Relaxed point defects in Cu2HgGeTeSe3 (Cm)

Each is one defect in a periodic cell, named by the atoms that it adds and removes. Nearby atoms may have rearranged, and its site needn't be the most stable one. Unless it was free, the lattice is the bulk crystal's, which may come from another functional.

Cu in place of one Te atom (Cu13Ge6Hg6Se18Te5, charge -3), loosely relaxed in r2SCAN+rVV10:
48
Lattice="4.0855 -8.2805 -5.6118 4.2225 -8.2805 5.6124 -8.308 -8.2805 -0.0006" pbc="T T T"
Se 2.087 -10.056 -4.31
Se -2.228 -14.528 -4.149
Ge -2.236 -12.472 -2.946
Hg 2.093 -12.347 -2.943
Ge 2.03 -8.119 -2.706
Hg -2.832 -16.504 -1.929
Se -0.162 -8.246 -1.609
Se 0.088 -16.639 -1.512
Se 4.371 -12.379 -1.491
Se -4.09 -12.496 -1.379
Te -0.159 -20.792 -1.343
Te 4.046 -16.61 -1.283
Te -0.197 -12.427 -1.32
Te -0.324 -4.103 -1.3
Te -4.361 -8.35 -1.23
Cu 3.251 -8.235 -0.719
Cu 4.605 -10.289 -0.301
Cu 0.043 -10.149 -0.178
Cu 0.11 -18.552 -0.107
Cu 0.112 -14.683 -0.148
Cu 4.196 -14.329 -0.086
Cu -0.056 -6.37 -0.144
Cu 0.055 -22.937 0.039
Cu 4.275 -18.78 0.072
Cu -3.936 -14.384 0.056
Cu -4.161 -10.563 0.077
Cu 0.079 -1.996 0.084
Cu -4.246 -6.261 0.261
Se 2.387 -10.034 0.605
Se 2.155 -6.177 0.976
Se 2.119 -14.246 1.112
Se 2.12 -18.858 1.165
Se -1.89 -18.493 1.238
Se -1.898 -14.651 1.22
Se 6.235 -14.623 1.161
Se -1.967 -10.244 1.188
Se -6.172 -10.42 1.347
Se -2.026 -6.412 1.251
Hg 1.889 -16.456 2.499
Ge 1.798 -12.136 2.544
Ge 2.116 -4.195 2.511
Hg 2.146 -8.392 2.649
Ge -2.117 -16.573 2.704
Hg 6.115 -12.483 2.733
Ge -2.085 -8.345 2.7
Hg -1.842 -12.389 2.886
Se -3.985 -16.622 4.244
Se 0.2 -12.599 4.505

Cu in place of one Ge atom (Cu13Ge5Hg6Se18Te6, charge -3), loosely relaxed in r2SCAN+rVV10:
48
Lattice="4.0855 -8.2805 -5.6118 4.2225 -8.2805 5.6124 -8.308 -8.2805 -0.0006" pbc="T T T"
Se -2.118 -14.35 -4.399
Se 2.041 -10.202 -4.348
Hg 2.043 -12.586 -3.022
Ge -2.198 -12.429 -2.928
Ge 1.913 -8.268 -2.921
Hg -1.966 -16.538 -2.693
Se -4.077 -12.476 -1.4
Se 4.233 -12.461 -1.359
Te -0.188 -20.722 -1.274
Te 3.838 -16.571 -1.304
Se 0.194 -16.548 -1.341
Te -0.17 -12.421 -1.307
Te -4.374 -8.302 -1.261
Se 0.074 -8.294 -1.349
Te 3.934 -8.287 -1.295
Te -0.21 -4.141 -1.275
Cu 0.052 -22.92 -0.002
Cu 4.235 -18.708 -0.032
Cu 0.057 -18.505 -0.03
Cu 0.011 -14.606 -0.004
Cu 4.19 -14.45 0.006
Cu -4.144 -14.397 0.04
Cu -4.12 -10.521 -0.005
Cu 4.18 -10.486 -0.009
Cu -0.004 -10.257 0.038
Cu 0.009 -6.33 0.025
Cu -4.106 -6.097 0.02
Cu 0.027 -1.973 0.056
Se 2.146 -18.805 1.173
Se -2.041 -18.436 1.176
Se -2.057 -14.621 1.235
Se 6.287 -14.632 1.213
Se 2.102 -14.304 1.2
Se -6.194 -10.499 1.238
Se 2.106 -10.496 1.205
Se -2.088 -10.124 1.159
Se -2.059 -6.43 1.181
Se 2.089 -6.045 1.23
Hg -2.051 -12.233 2.603
Cu -2.171 -8.293 2.649
Hg 2.096 -16.559 2.708
Ge -2.137 -16.544 2.682
Ge 1.984 -12.397 2.699
Hg 6.232 -12.369 2.698
Ge 1.999 -4.131 2.712
Hg 2.017 -8.267 2.876
Se -3.971 -16.608 4.247
Se 0.128 -12.427 4.237

Cu in place of one Ge atom (Cu13Ge5Hg6Se18Te6, charge -1, atomic moments summing to 1.7 μB), loosely relaxed in r2SCAN+rVV10:
48
Lattice="4.0855 -8.2805 -5.6118 4.2225 -8.2805 5.6124 -8.308 -8.2805 -0.0006" pbc="T T T"
Se -2.111 -14.345 -4.374
Se 2.033 -10.187 -4.393
Hg 2.038 -12.553 -3.024
Ge -2.208 -12.416 -2.916
Ge 1.917 -8.266 -2.928
Hg -1.971 -16.547 -2.715
Se -4.077 -12.47 -1.382
Se 4.224 -12.468 -1.383
Se 0.086 -8.32 -1.356
Te -0.189 -20.694 -1.253
Se 0.197 -16.581 -1.322
Te 3.828 -16.56 -1.319
Te -0.172 -12.454 -1.287
Te -4.386 -8.295 -1.26
Te 3.944 -8.292 -1.303
Te -0.202 -4.122 -1.283
Cu 4.238 -18.708 -0.06
Cu 0.066 -22.91 0
Cu 0.062 -18.496 0.045
Cu 0.023 -14.639 0.025
Cu -4.14 -14.406 0.031
Cu 4.197 -14.436 0.002
Cu -4.114 -10.519 0
Cu 4.178 -10.503 -0.02
Cu -0.004 -10.289 0.034
Cu 0.01 -6.324 -0.034
Cu -4.111 -6.087 0.024
Cu 0.054 -1.959 0.062
Se 2.158 -18.793 1.202
Se -2.061 -18.437 1.189
Se -2.053 -14.637 1.233
Se 6.284 -14.637 1.19
Se 2.112 -14.304 1.221
Se -6.177 -10.494 1.25
Se 2.115 -10.49 1.206
Se -2.071 -10.127 1.173
Se -2.033 -6.433 1.16
Se 2.083 -6.045 1.212
Hg -2.085 -12.274 2.614
Cu -2.221 -8.263 2.64
Hg -2.064 -20.653 2.697
Ge -2.166 -16.551 2.696
Hg 2.091 -16.55 2.733
Ge 1.996 -12.388 2.697
Ge 2.01 -4.143 2.708
Hg 2.01 -8.249 2.834
Se 0.134 -12.433 4.23
Se -4.007 -16.598 4.25

Cu in place of one Ge atom (Cu13Ge5Hg6Se18Te6, charge -2, atomic moments summing to 0.8 μB), loosely relaxed in r2SCAN+rVV10:
48
Lattice="4.0855 -8.2805 -5.6118 4.2225 -8.2805 5.6124 -8.308 -8.2805 -0.0006" pbc="T T T"
Se -2.124 -14.352 -4.392
Se 2.04 -10.187 -4.384
Hg 2.022 -12.565 -3.027
Ge -2.198 -12.429 -2.92
Ge 1.904 -8.267 -2.93
Hg -1.954 -16.519 -2.692
Se -4.073 -12.471 -1.391
Se 4.223 -12.458 -1.381
Se 0.077 -8.305 -1.351
Te -0.194 -20.715 -1.263
Se 0.208 -16.553 -1.306
Te 3.817 -16.568 -1.32
Te -0.178 -12.436 -1.29
Te -4.376 -8.301 -1.264
Te 3.939 -8.287 -1.308
Te -0.2 -4.133 -1.274
Cu 4.237 -18.704 -0.058
Cu 0.047 -22.924 -0.003
Cu 0.082 -18.511 0.002
Cu 0.02 -14.615 0.029
Cu -4.144 -14.401 0.035
Cu 4.189 -14.44 -0.003
Cu -4.113 -10.52 0.006
Cu 4.184 -10.494 -0.014
Cu -0.002 -10.27 0.034
Cu 0.013 -6.332 0.004
Cu -4.119 -6.098 0.018
Cu 0.059 -1.967 0.062
Se 2.158 -18.806 1.195
Se -2.037 -18.432 1.172
Se -2.059 -14.63 1.238
Se 6.272 -14.634 1.191
Se 2.108 -14.299 1.22
Se 2.113 -10.489 1.198
Se -2.061 -10.139 1.183
Se -2.051 -6.421 1.171
Se 2.086 -6.049 1.225
Se -6.173 -10.487 1.259
Hg -2.065 -12.266 2.613
Cu -2.217 -8.282 2.633
Hg -2.073 -20.641 2.693
Hg 2.094 -16.558 2.719
Ge -2.157 -16.549 2.687
Ge 1.996 -12.384 2.701
Ge 2.003 -4.14 2.709
Hg 2.006 -8.274 2.849
Se -4 -16.609 4.244
Se 0.134 -12.435 4.23

Hg in place of one Se atom (Cu12Ge6Hg7Se17Te6, charge +2), relaxed in r2SCAN+rVV10:
48
Lattice="4.0855 -8.2805 -5.6118 4.2225 -8.2805 5.6124 -8.308 -8.2805 -0.0006" pbc="T T T"
Hg -2.172 -14.51 -4.734
Se 2.033 -10.139 -4.416
Ge -2.202 -12.393 -2.962
Hg 2.043 -12.329 -2.86
Ge 1.935 -8.24 -2.939
Hg -2.119 -16.761 -2.801
Se 0.094 -16.514 -1.388
Se -4.024 -12.352 -1.397
Se 4.253 -12.405 -1.36
Se 0.087 -8.313 -1.399
Te 3.938 -16.53 -1.25
Te -0.206 -12.346 -1.286
Te 3.942 -8.174 -1.286
Te -0.192 -4.156 -1.292
Te -0.188 -20.644 -1.234
Te -4.441 -8.324 -1.236
Cu -0.371 -22.962 -0.3
Cu -3.759 -6.129 -0.275
Cu 4.195 -10.413 -0.052
Cu 0.034 -6.359 -0.061
Cu 4.15 -18.709 0.049
Cu 0.059 -14.524 -0.045
Cu -4.122 -14.268 0.006
Cu 4.148 -14.336 0.019
Cu 0.061 -10.197 0.047
Cu 0.06 -18.429 0.063
Cu -4.089 -10.481 0.083
Cu 0.026 -2.021 0.051
Se -2.063 -18.38 1.184
Se -2.024 -14.581 1.16
Se 6.202 -14.567 1.249
Se 2.082 -14.28 1.212
Se -6.191 -10.586 1.188
Se 2.137 -10.489 1.177
Se -2.023 -10.149 1.219
Se -1.978 -6.314 1.244
Se 2.095 -6.046 1.178
Se 2.108 -18.706 1.259
Hg -2.013 -20.564 2.745
Ge -2.204 -16.473 2.65
Hg -2.055 -12.404 2.722
Ge 2.027 -12.371 2.684
Ge -2.127 -8.242 2.692
Hg 2.047 -8.248 2.691
Ge 2.009 -4.185 2.712
Hg 2.054 -16.431 2.784
Se -4.04 -16.67 4.224
Se 0.169 -12.356 4.239

Hg in place of one Se atom (Cu12Ge6Hg7Se17Te6, charge -2), loosely relaxed in r2SCAN+rVV10:
48
Lattice="4.0855 -8.2805 -5.6118 4.2225 -8.2805 5.6124 -8.308 -8.2805 -0.0006" pbc="T T T"
Hg -1.976 -14.164 -5.21
Se 2.037 -10.178 -4.363
Hg -2.466 -16.005 -3.304
Ge -2.356 -12.438 -3.048
Ge 1.953 -8.28 -2.85
Ge 1.932 -16.572 -2.812
Hg 1.95 -12.361 -2.769
Hg -6.227 -12.313 -2.641
Se -0.072 -16.55 -1.54
Se 4.244 -12.551 -1.354
Se 0.07 -8.27 -1.367
Te -0.317 -12.39 -1.272
Te -4.306 -8.586 -1.286
Te -0.306 -4.159 -1.315
Te -0.192 -20.701 -1.193
Te 3.978 -16.668 -1.182
Se -4.041 -12.426 -1.199
Te 4 -8.322 -1.248
Cu -3.575 -6.445 -0.297
Cu -0.29 -23.041 -0.217
Cu 0.047 -14.653 -0.101
Cu 4.392 -10.54 -0.104
Cu 0.061 -18.397 -0.02
Cu 0.087 -10.228 0.01
Cu 0.101 -6.309 -0.005
Cu 4.202 -14.468 0.095
Cu -4.079 -14.444 0.064
Cu 0.071 -2.083 0.106
Cu 4.119 -18.861 0.165
Cu -4.137 -10.608 0.327
Se 2.279 -10.354 1.005
Se 2.061 -14.179 1.136
Se -1.989 -18.479 1.236
Se -1.982 -14.681 1.224
Se 2.153 -6.046 1.237
Se 2.05 -18.55 1.318
Se 6.257 -14.605 1.333
Se -1.975 -10.172 1.266
Se -1.893 -6.379 1.325
Se -6.235 -10.487 1.424
Hg 1.997 -8.307 2.645
Ge -2.135 -16.58 2.728
Hg 2.115 -16.264 2.675
Hg -2.056 -12.445 2.717
Ge 1.781 -12.179 2.654
Ge 2.008 -4.174 2.73
Se 4.265 -8.461 4.223
Se -0.025 -12.623 4.506

Hg in place of one Se atom (Cu12Ge6Hg7Se17Te6, charge +1, atomic moments summing to 0.7 μB), loosely relaxed in r2SCAN+rVV10:
48
Lattice="4.0855 -8.2805 -5.6118 4.2225 -8.2805 5.6124 -8.308 -8.2805 -0.0006" pbc="T T T"
Hg -2.176 -14.586 -4.729
Se 2.032 -10.142 -4.406
Ge -2.207 -12.392 -3.067
Hg -2.132 -16.681 -2.875
Ge 1.93 -8.241 -2.925
Hg 2.015 -12.323 -2.823
Se 0.074 -16.522 -1.397
Se 4.253 -12.405 -1.357
Se -3.989 -12.35 -1.399
Se 0.086 -8.295 -1.377
Te 3.943 -16.513 -1.259
Te -0.24 -12.356 -1.301
Te -4.421 -8.333 -1.252
Te 3.947 -8.183 -1.28
Te -0.196 -4.158 -1.291
Te -0.175 -20.665 -1.217
Cu -0.37 -22.987 -0.295
Cu -3.759 -6.13 -0.295
Cu 0.043 -14.539 -0.054
Cu 4.221 -10.407 -0.053
Cu 4.155 -18.695 0.041
Cu -4.121 -14.27 0.004
Cu 4.147 -14.333 0.031
Cu 0.045 -10.213 0.04
Cu 0.035 -6.345 -0.022
Cu 0.058 -18.429 0.054
Cu -4.098 -10.483 0.091
Cu 0.032 -2.03 0.071
Se 2.112 -18.614 1.248
Se -2.05 -18.398 1.192
Se -2.028 -14.592 1.17
Se 2.065 -14.26 1.197
Se -6.189 -10.609 1.218
Se 2.144 -10.491 1.16
Se -2.03 -10.138 1.223
Se 2.112 -6.05 1.194
Se 6.203 -14.568 1.262
Se -1.994 -6.307 1.253
Ge -2.191 -16.491 2.658
Hg -2.057 -12.396 2.714
Ge 2.026 -12.36 2.68
Hg 2.043 -8.276 2.676
Ge -2.141 -8.235 2.702
Ge 2.017 -4.194 2.724
Hg -1.979 -20.568 2.797
Hg 2.066 -16.409 2.773
Se 0.166 -12.346 4.24
Se 4.267 -8.412 4.217

Hg in place of one Se atom (Cu12Ge6Hg7Se17Te6, charge -1, atomic moments summing to 0.8 μB), loosely relaxed in r2SCAN+rVV10:
48
Lattice="4.0855 -8.2805 -5.6118 4.2225 -8.2805 5.6124 -8.308 -8.2805 -0.0006" pbc="T T T"
Hg -1.946 -14.101 -5.077
Se 2.03 -10.185 -4.362
Hg -2.559 -16.078 -3.327
Ge -2.247 -12.341 -3.023
Ge 1.907 -16.593 -2.829
Hg 2.014 -12.385 -2.802
Ge 1.928 -8.295 -2.845
Hg -6.267 -12.34 -2.714
Se -0.087 -16.564 -1.551
Se 0.04 -8.267 -1.371
Se 4.268 -12.563 -1.348
Se -4.024 -12.434 -1.321
Te -0.254 -12.394 -1.266
Te -0.295 -4.166 -1.298
Te -0.177 -20.711 -1.169
Te 3.96 -16.641 -1.212
Te -4.395 -8.52 -1.219
Te 3.956 -8.334 -1.213
Cu -3.584 -6.372 -0.311
Cu -0.238 -23.045 -0.186
Cu 0.053 -14.664 -0.109
Cu 4.365 -10.565 -0.084
Cu 0.058 -18.398 -0.022
Cu -4.049 -14.397 0.015
Cu 0.086 -10.207 0.01
Cu 0.111 -6.318 0.007
Cu 4.101 -18.803 0.149
Cu 4.202 -14.47 0.099
Cu 0.077 -2.094 0.131
Cu -4.124 -10.622 0.238
Se 2.256 -10.385 1.024
Se -1.998 -18.47 1.232
Se -1.977 -14.665 1.214
Se 2.063 -14.214 1.16
Se 2.185 -6.061 1.219
Se 2.046 -18.527 1.334
Se 6.263 -14.635 1.319
Se -1.984 -10.197 1.253
Se -1.898 -6.398 1.311
Se -6.194 -10.535 1.398
Ge -2.179 -16.565 2.712
Hg -2.068 -12.449 2.731
Ge 1.822 -12.217 2.667
Hg 2.019 -8.311 2.661
Ge 2.034 -4.206 2.733
Hg 2.023 -16.252 2.764
Se 4.259 -8.467 4.247
Se 0.002 -12.557 4.481

Hg in place of one Te atom (Cu12Ge6Hg7Se18Te5, charge +2), relaxed in r2SCAN+rVV10:
48
Lattice="4.0855 -8.2805 -5.6118 4.2225 -8.2805 5.6124 -8.308 -8.2805 -0.0006" pbc="T T T"
Se -2.223 -14.31 -4.411
Se 1.971 -10.171 -4.392
Hg -1.899 -16.531 -3.023
Hg 1.935 -12.429 -2.959
Ge -2.264 -12.429 -2.883
Ge 2.004 -8.273 -2.882
Se -4.169 -12.474 -1.399
Se 4.185 -12.395 -1.405
Se 0.122 -8.311 -1.391
Se 0.094 -16.589 -1.297
Te 3.896 -16.529 -1.256
Te -0.243 -12.432 -1.25
Te -0.24 -4.171 -1.269
Te -0.225 -20.702 -1.247
Te -4.427 -8.304 -1.242
Hg -4.168 -16.54 -1.112
Cu -0.074 -22.911 -0.009
Cu 4.125 -18.737 -0.007
Cu 0.04 -14.611 0.014
Cu 4.087 -14.315 0.01
Cu -4.217 -10.528 0.023
Cu -0.015 -10.229 -0.014
Cu 0.028 -6.379 -0.031
Cu -4.166 -6.11 0.032
Cu -0.068 -2.014 0.034
Cu 0.043 -18.537 0.059
Cu -4.114 -14.189 0.218
Cu 4.187 -10.669 0.192
Se -2.074 -18.39 1.187
Se 6.186 -14.668 1.198
Se -2.04 -14.625 1.21
Se -6.293 -10.517 1.229
Se 2.045 -10.5 1.205
Se -2.108 -10.161 1.18
Se -2.057 -6.384 1.184
Se 2.063 -6.06 1.216
Se 2.097 -18.782 1.262
Se 2.067 -14.33 1.26
Hg 6.158 -12.402 2.642
Ge -2.224 -16.517 2.732
Ge 1.969 -12.402 2.717
Hg -2.087 -12.343 2.736
Ge -2.181 -8.273 2.687
Ge 1.993 -4.135 2.723
Hg 2.061 -16.546 2.8
Hg 2.061 -8.283 2.767
Se -4.055 -16.61 4.28
Se 0.119 -12.43 4.268

Hg in place of one Te atom (Cu12Ge6Hg7Se18Te5, charge -2), relaxed in r2SCAN+rVV10:
48
Lattice="4.0855 -8.2805 -5.6118 4.2225 -8.2805 5.6124 -8.308 -8.2805 -0.0006" pbc="T T T"
Se -2.16 -14.31 -4.391
Se 2.011 -10.132 -4.435
Hg 1.956 -12.335 -3.007
Ge -2.238 -12.397 -2.946
Ge 2.144 -8.229 -2.801
Hg -2.615 -16.34 -2.526
Se 0.08 -16.618 -1.495
Se 4.234 -12.439 -1.491
Se 0.021 -8.283 -1.507
Se -4.107 -12.492 -1.404
Te -0.209 -20.722 -1.338
Te 3.998 -16.606 -1.317
Te -0.225 -12.426 -1.28
Te -4.359 -8.334 -1.251
Te -0.28 -4.123 -1.313
Hg 3.802 -8.415 -0.58
Cu 0.108 -18.521 -0.099
Cu 0.073 -14.681 -0.127
Cu 4.135 -14.374 -0.062
Cu 0.084 -10.187 -0.08
Cu -0.002 -6.356 -0.125
Cu 0.016 -22.879 -0.025
Cu 4.191 -18.782 -0.011
Cu -4.184 -10.551 0.028
Cu 0.019 -1.983 0.02
Cu -4.149 -6.195 0.111
Cu -3.994 -14.197 0.231
Cu 4.471 -10.841 0.206
Se 2.269 -10.34 1.017
Se 6.218 -14.658 1.114
Se 2.101 -6.009 1.097
Se 2.114 -18.779 1.182
Se -1.921 -14.635 1.239
Se 2.081 -14.323 1.152
Se -2.018 -10.189 1.159
Se -2.007 -6.386 1.21
Se -1.863 -18.494 1.274
Se -6.225 -10.405 1.269
Ge 1.891 -12.325 2.603
Ge 2.023 -4.083 2.6
Ge -2.129 -16.554 2.715
Hg 2.049 -16.506 2.662
Hg 6.135 -12.54 2.678
Ge -2.121 -8.304 2.681
Hg 2.149 -8.204 2.671
Hg -1.97 -12.336 2.784
Se -3.989 -16.588 4.251
Se 0.143 -12.537 4.351

Hg in place of one Te atom (Cu12Ge6Hg7Se18Te5, charge -4), loosely relaxed in r2SCAN+rVV10:
48
Lattice="4.0855 -8.2805 -5.6118 4.2225 -8.2805 5.6124 -8.308 -8.2805 -0.0006" pbc="T T T"
Se 1.936 -10.195 -4.414
Se -2.239 -14.288 -4.313
Ge -2.286 -12.317 -2.917
Hg 2.118 -12.315 -2.773
Ge 1.895 -8.32 -2.817
Hg 1.905 -4.292 -2.783
Hg -2.571 -16.049 -2.24
Se -0.226 -8.356 -1.597
Te -0.357 -20.715 -1.391
Se 0.126 -16.592 -1.397
Se 4.333 -12.422 -1.388
Te 4.044 -16.64 -1.287
Se -4.095 -12.452 -1.278
Te -0.25 -12.465 -1.294
Te -4.394 -8.334 -1.182
Te -0.332 -4.106 -1.22
Hg 3.578 -8.581 -0.843
Cu -0.03 -6.445 -0.188
Cu -0.002 -22.873 -0.071
Cu 0.034 -18.577 -0.102
Cu -3.74 -14.519 -0.149
Cu 4.259 -14.402 -0.065
Cu -0.064 -10.217 -0.106
Cu 4.093 -18.81 0.036
Cu 0.144 -14.663 0.009
Cu 0.013 -1.922 0.089
Cu 4.49 -10.764 0.238
Cu -4.321 -10.514 0.192
Cu -4.168 -6.276 0.316
Se 2.285 -6.406 0.634
Se 2.246 -10.329 0.826
Se 2.187 -14.151 1.139
Se 2.037 -18.703 1.223
Se 6.259 -14.676 1.206
Se -1.88 -14.642 1.32
Se -2.073 -10.257 1.264
Se -1.972 -6.394 1.289
Se -1.871 -18.521 1.364
Se -6.316 -9.943 1.44
Ge 1.924 -4.032 2.246
Hg 1.794 -16.301 2.534
Hg 2.023 -8.2 2.486
Ge 1.757 -12.149 2.675
Ge -2.104 -8.325 2.726
Ge -2.179 -16.56 2.772
Hg -2.009 -12.39 3.024
Se 4.195 -8.299 4.195
Se 0.105 -12.64 4.544

Hg in place of one Ge atom (Cu12Ge5Hg7Se18Te6, charge -2), loosely relaxed in r2SCAN+rVV10:
48
Lattice="4.0855 -8.2805 -5.6118 4.2225 -8.2805 5.6124 -8.308 -8.2805 -0.0006" pbc="T T T"
Se -2.118 -14.361 -4.412
Se 2.091 -10.192 -4.331
Hg 2.083 -12.545 -2.964
Ge -2.187 -12.453 -2.925
Ge 1.935 -8.266 -2.911
Hg -2.039 -16.541 -2.766
Se -4.069 -12.527 -1.419
Se 0.08 -8.309 -1.376
Te -0.206 -20.736 -1.251
Te -0.15 -12.479 -1.319
Se 4.25 -12.465 -1.347
Te -4.379 -8.301 -1.279
Te 3.931 -8.298 -1.269
Te -0.2 -4.089 -1.307
Te 4.011 -16.558 -1.162
Se -0.028 -16.599 -1.145
Cu -4.16 -10.548 -0.102
Cu 0.09 -6.306 -0.086
Cu -4.174 -6.062 -0.071
Cu 0.047 -22.936 0
Cu 4.269 -18.747 0.04
Cu 4.182 -10.498 -0.001
Cu 0.056 -10.296 -0.042
Cu 0.038 -18.602 0.093
Cu -0.009 -14.585 0.082
Cu -4.136 -14.415 0.053
Cu 4.198 -14.389 0.082
Cu 0.06 -1.952 0.054
Se -2.07 -10.29 0.995
Se -2.039 -6.22 0.968
Se 2.16 -18.823 1.2
Se -2.079 -18.449 1.223
Se 6.305 -14.631 1.241
Se 2.095 -14.285 1.222
Se -6.165 -10.496 1.225
Se 2.108 -10.486 1.192
Se 2.09 -6.032 1.212
Se -2.083 -14.614 1.278
Hg -2.062 -20.657 2.713
Hg 2.087 -16.552 2.704
Ge -2.16 -16.545 2.699
Ge 1.98 -12.373 2.701
Hg -2.103 -12.245 2.654
Hg -2.216 -8.23 2.659
Ge 2.006 -4.126 2.71
Hg 2.035 -8.258 2.787
Se -3.994 -16.601 4.242
Se 0.105 -12.377 4.205

Ge in place of one Se atom (Cu12Ge7Hg6Se17Te6, charge -2), loosely relaxed in r2SCAN+rVV10:
48
Lattice="4.0855 -8.2805 -5.6118 4.2225 -8.2805 5.6124 -8.308 -8.2805 -0.0006" pbc="T T T"
Ge -2.191 -14.192 -4.759
Se 2.03 -10.199 -4.376
Hg -2.021 -16.079 -3.12
Ge -2.252 -12.489 -3.035
Ge 1.966 -8.295 -2.873
Hg -6.229 -12.419 -2.773
Hg 1.971 -12.414 -2.804
Se 4.248 -12.495 -1.396
Se 0.083 -8.302 -1.366
Te -0.268 -20.797 -1.265
Se 0.065 -16.66 -1.342
Te 3.985 -16.611 -1.265
Se -4.026 -12.4 -1.323
Te -0.286 -12.422 -1.26
Te -4.357 -8.283 -1.267
Te 4.033 -8.312 -1.301
Te -0.264 -4.163 -1.311
Cu 4.283 -10.512 -0.065
Cu -0.057 -23.012 -0.025
Cu 4.182 -18.801 0.027
Cu 0.056 -18.617 0.029
Cu 0.027 -14.655 -0.049
Cu -4.054 -14.402 -0.011
Cu 4.169 -14.428 0.04
Cu 0.005 -10.245 0.04
Cu 0.095 -6.335 -0.009
Cu 0.008 -2.01 0.02
Cu -4.154 -10.452 0.054
Cu -4.059 -6.168 0.215
Se 2.172 -10.45 1.085
Se -2.026 -18.495 1.229
Se -2.012 -14.659 1.237
Se 2.072 -14.263 1.192
Se -6.241 -10.406 1.236
Se 2.157 -5.975 1.161
Se 2.12 -18.702 1.261
Se 6.234 -14.667 1.254
Se -2.065 -10.212 1.258
Se -1.949 -6.411 1.267
Hg 2.04 -8.227 2.587
Ge 2.003 -4.044 2.638
Ge -2.162 -16.577 2.709
Hg 2.088 -16.462 2.704
Ge 1.9 -12.314 2.664
Hg -2.041 -12.421 2.833
Ge -2.161 -8.312 2.765
Se 4.234 -8.378 4.177
Se 0.146 -12.553 4.375

Ge in place of one Se atom (Cu12Ge7Hg6Se17Te6, charge -1, atomic moments summing to 0.7 μB), loosely relaxed in r2SCAN+rVV10:
48
Lattice="4.0855 -8.2805 -5.6118 4.2225 -8.2805 5.6124 -8.308 -8.2805 -0.0006" pbc="T T T"
Ge -2.121 -14.223 -4.747
Se 2.03 -10.182 -4.377
Hg -2.197 -16.129 -3.114
Ge -2.273 -12.47 -3.035
Ge 1.912 -16.564 -2.862
Ge 1.957 -8.285 -2.871
Hg -6.237 -12.373 -2.777
Hg 1.995 -12.38 -2.802
Se 0.012 -16.626 -1.415
Se 4.252 -12.502 -1.365
Se 0.084 -8.306 -1.357
Se -4.036 -12.425 -1.325
Te -0.281 -12.429 -1.292
Te -4.346 -8.352 -1.273
Te 3.983 -8.332 -1.256
Te -0.241 -4.17 -1.281
Te -0.209 -20.752 -1.238
Te 3.958 -16.593 -1.246
Cu -0.054 -23.004 -0.072
Cu 0.027 -14.658 -0.078
Cu 0.073 -18.537 0.014
Cu -4.084 -14.413 -0.001
Cu 4.282 -10.524 -0.031
Cu 0.022 -10.265 0.022
Cu 0.028 -6.352 0.017
Cu -4.039 -6.164 -0.019
Cu 4.167 -18.783 0.05
Cu 4.182 -14.426 0.071
Cu -4.134 -10.506 0.09
Cu 0.045 -2.028 0.073
Se 2.166 -10.467 1.119
Se -2.01 -18.473 1.217
Se -2.015 -14.655 1.214
Se 2.058 -14.265 1.178
Se -2.042 -10.179 1.246
Se 2.127 -6.014 1.182
Se 2.11 -18.686 1.271
Se 6.268 -14.645 1.262
Se -6.203 -10.47 1.294
Se -2.024 -6.373 1.267
Hg 2.048 -8.253 2.65
Ge -2.144 -16.564 2.699
Hg 2.119 -16.435 2.719
Ge 1.961 -12.335 2.67
Ge 2.007 -4.12 2.685
Hg -2.039 -12.415 2.76
Se -4.027 -16.686 4.217
Se 0.158 -12.47 4.297

Ge in place of one Te atom (Cu12Ge7Hg6Se18Te5, charge -2), loosely relaxed in r2SCAN+rVV10:
48
Lattice="4.0855 -8.2805 -5.6118 4.2225 -8.2805 5.6124 -8.308 -8.2805 -0.0006" pbc="T T T"
Se 2.047 -10.146 -4.362
Se -2.226 -14.544 -4.138
Ge -2.249 -12.488 -2.9
Hg 2.064 -12.373 -2.879
Ge 2.016 -8.265 -2.767
Hg -2.618 -17.028 -2.428
Se -0.057 -8.186 -1.532
Se 0.066 -16.616 -1.441
Se 4.304 -12.474 -1.356
Se -4.096 -12.443 -1.356
Te -0.338 -4.078 -1.361
Te -0.189 -20.752 -1.291
Te 4.023 -16.639 -1.267
Te -0.217 -12.405 -1.268
Te -4.365 -8.319 -1.25
Ge 3.677 -8.127 -0.945
Cu 4.611 -10.304 -0.392
Cu 0.037 -14.648 -0.068
Cu 0.124 -10.115 -0.15
Cu -0.047 -6.267 -0.084
Cu 0.065 -22.93 0.041
Cu 4.22 -18.845 0.012
Cu 0.125 -18.538 -0.033
Cu -4.007 -10.502 0.047
Cu 0.032 -1.97 0.022
Cu -4.12 -14.372 0.063
Cu 4.201 -14.45 0.06
Cu -4.27 -6.248 0.248
Se 2.454 -10.061 0.633
Se 2.137 -18.856 1.224
Se -1.921 -18.45 1.224
Se 6.286 -14.682 1.248
Se -2.015 -14.62 1.212
Se 2.078 -14.225 1.151
Se -6.145 -10.522 1.183
Se -1.913 -10.193 1.212
Se -2.053 -6.382 1.243
Se 2.046 -5.995 1.157
Hg 1.952 -16.46 2.549
Ge 1.799 -12.11 2.537
Hg 2.093 -8.317 2.603
Ge -2.144 -16.534 2.698
Hg 6.155 -12.43 2.741
Ge -2.122 -8.3 2.722
Ge 2.023 -4.152 2.653
Hg -1.922 -12.379 2.844
Se -4.019 -16.586 4.219
Se 0.171 -12.619 4.416
